Relaxed structures: ZrPd2Al5

The outermost plane of Al on both faces of a (100) film of ZrPd2Al5 was replaced by Ga, Cd or In. The film has 40 atoms in its cell. They relaxed, at the in-plane lattice that an earlier step gave it.

A (100) film of ZrPd2Al5, about 10 Å thick (on the ordered crystal's own axes), relaxed in PBEsol:
40
Lattice="14.9809 0 0 0 4.0842 0 0 0 21.1684" pbc="T T F"
Al 5.375 0 6.42
Al 9.606 0 6.42
Al 2.151 0 6.459
Al 12.83 0 6.459
Pd 3.875 2.042 6.544
Pd 11.106 2.042 6.544
Al 0 2.042 6.592
Zr 7.49 2.042 6.573
Al 7.49 0 8.507
Al 2.088 2.042 8.496
Al 5.386 2.042 8.494
Al 9.595 2.042 8.494
Al 12.893 2.042 8.496
Zr 0 0 8.57
Pd 3.557 0 8.585
Pd 11.424 0 8.585
Al 2.087 0 10.584
Al 5.42 0 10.584
Al 9.561 0 10.584
Al 12.894 0 10.584
Al 0 2.042 10.584
Pd 3.979 2.042 10.584
Zr 7.49 2.042 10.584
Pd 11.002 2.042 10.584
Zr 0 0 12.599
Pd 3.557 0 12.583
Pd 11.424 0 12.583
Al 7.49 0 12.662
Al 2.088 2.042 12.673
Al 5.386 2.042 12.674
Al 9.595 2.042 12.674
Al 12.893 2.042 12.673
Al 0 2.042 14.576
Pd 3.875 2.042 14.624
Zr 7.49 2.042 14.596
Pd 11.106 2.042 14.624
Al 2.151 0 14.709
Al 5.375 0 14.749
Al 9.606 0 14.749
Al 12.83 0 14.709

A (100) film of ZrPd2Al5, about 10 Å thick (on the ordered crystal's own axes), with Ga for the outermost Al, relaxed in PBEsol:
40
Lattice="14.9809 0 0 0 4.0842 0 0 0 21.3243" pbc="T T F"
Ga 2.149 0 6.508
Ga 5.48 0 6.458
Ga 9.501 0 6.458
Ga 12.832 0 6.508
Pd 3.933 2.042 6.619
Pd 11.048 2.042 6.619
Ga 0 2.042 6.693
Zr 7.49 2.042 6.654
Zr 0 0 8.638
Al 7.49 0 8.611
Al 2.112 2.042 8.577
Al 5.387 2.042 8.582
Al 9.594 2.042 8.582
Al 12.869 2.042 8.577
Pd 3.569 0 8.67
Pd 11.412 0 8.67
Al 2.091 0 10.662
Al 5.415 0 10.662
Al 9.566 0 10.662
Al 12.89 0 10.662
Al 0 2.042 10.662
Pd 3.977 2.042 10.662
Zr 7.49 2.042 10.662
Pd 11.004 2.042 10.662
Zr 0 0 12.686
Pd 3.569 0 12.654
Al 7.49 0 12.713
Pd 11.412 0 12.654
Al 2.112 2.042 12.747
Al 5.387 2.042 12.742
Al 9.594 2.042 12.742
Al 12.869 2.042 12.747
Ga 0 2.042 14.631
Pd 3.933 2.042 14.706
Zr 7.49 2.042 14.671
Pd 11.048 2.042 14.706
Ga 2.149 0 14.816
Ga 12.832 0 14.816
Ga 5.48 0 14.867
Ga 9.501 0 14.867

A (100) film of ZrPd2Al5, about 10 Å thick (on the ordered crystal's own axes), with Cd for the outermost Al, relaxed in PBEsol:
40
Lattice="14.9809 0 0 0 4.0842 0 0 0 21.3243" pbc="T T F"
Cd 2.057 0 6.138
Cd 12.924 0 6.138
Cd 5.379 0 6.184
Cd 9.602 0 6.184
Cd 0 2.042 6.394
Zr 7.49 2.042 6.615
Pd 3.708 2.042 6.72
Pd 11.273 2.042 6.72
Al 5.378 2.042 8.546
Al 9.603 2.042 8.546
Al 7.49 0 8.571
Zr 0 0 8.665
Pd 3.553 0 8.695
Pd 11.428 0 8.695
Al 2.099 2.042 8.684
Al 12.882 2.042 8.684
Al 2.074 0 10.662
Al 5.417 0 10.662
Al 9.564 0 10.662
Al 12.907 0 10.662
Al 0 2.042 10.662
Pd 3.991 2.042 10.662
Zr 7.49 2.042 10.662
Pd 10.99 2.042 10.662
Pd 3.553 0 12.629
Pd 11.428 0 12.629
Al 2.099 2.042 12.641
Al 12.882 2.042 12.641
Zr 0 0 12.66
Al 7.49 0 12.754
Al 5.378 2.042 12.778
Al 9.603 2.042 12.778
Pd 3.708 2.042 14.605
Pd 11.273 2.042 14.605
Zr 7.49 2.042 14.71
Cd 0 2.042 14.93
Cd 5.379 0 15.14
Cd 9.602 0 15.14
Cd 2.057 0 15.186
Cd 12.924 0 15.186

A (100) film of ZrPd2Al5, about 10 Å thick (on the ordered crystal's own axes), with In for the outermost Al, relaxed in PBEsol:
40
Lattice="14.9809 0 0 0 4.0842 0 0 0 21.3243" pbc="T T F"
In 5.466 0 6.063
In 9.515 0 6.063
In 2.164 0 6.176
In 12.817 0 6.176
In 0 2.042 6.361
Zr 7.49 2.042 6.647
Pd 3.897 2.042 6.651
Pd 11.084 2.042 6.651
Al 7.49 0 8.612
Al 2.089 2.042 8.635
Al 5.387 2.042 8.585
Al 9.594 2.042 8.585
Al 12.892 2.042 8.635
Zr 0 0 8.673
Pd 3.542 0 8.661
Pd 11.439 0 8.661
Al 2.085 0 10.662
Al 5.406 0 10.662
Al 9.575 0 10.662
Al 12.895 0 10.662
Al 0 2.042 10.662
Pd 3.977 2.042 10.662
Zr 7.49 2.042 10.662
Pd 11.004 2.042 10.662
Zr 0 0 12.651
Pd 3.542 0 12.664
Al 7.49 0 12.712
Pd 11.439 0 12.664
Al 2.089 2.042 12.689
Al 5.387 2.042 12.739
Al 9.594 2.042 12.739
Al 12.892 2.042 12.689
Pd 3.897 2.042 14.673
Zr 7.49 2.042 14.677
Pd 11.084 2.042 14.673
In 0 2.042 14.964
In 2.164 0 15.148
In 12.817 0 15.148
In 5.466 0 15.261
In 9.515 0 15.261
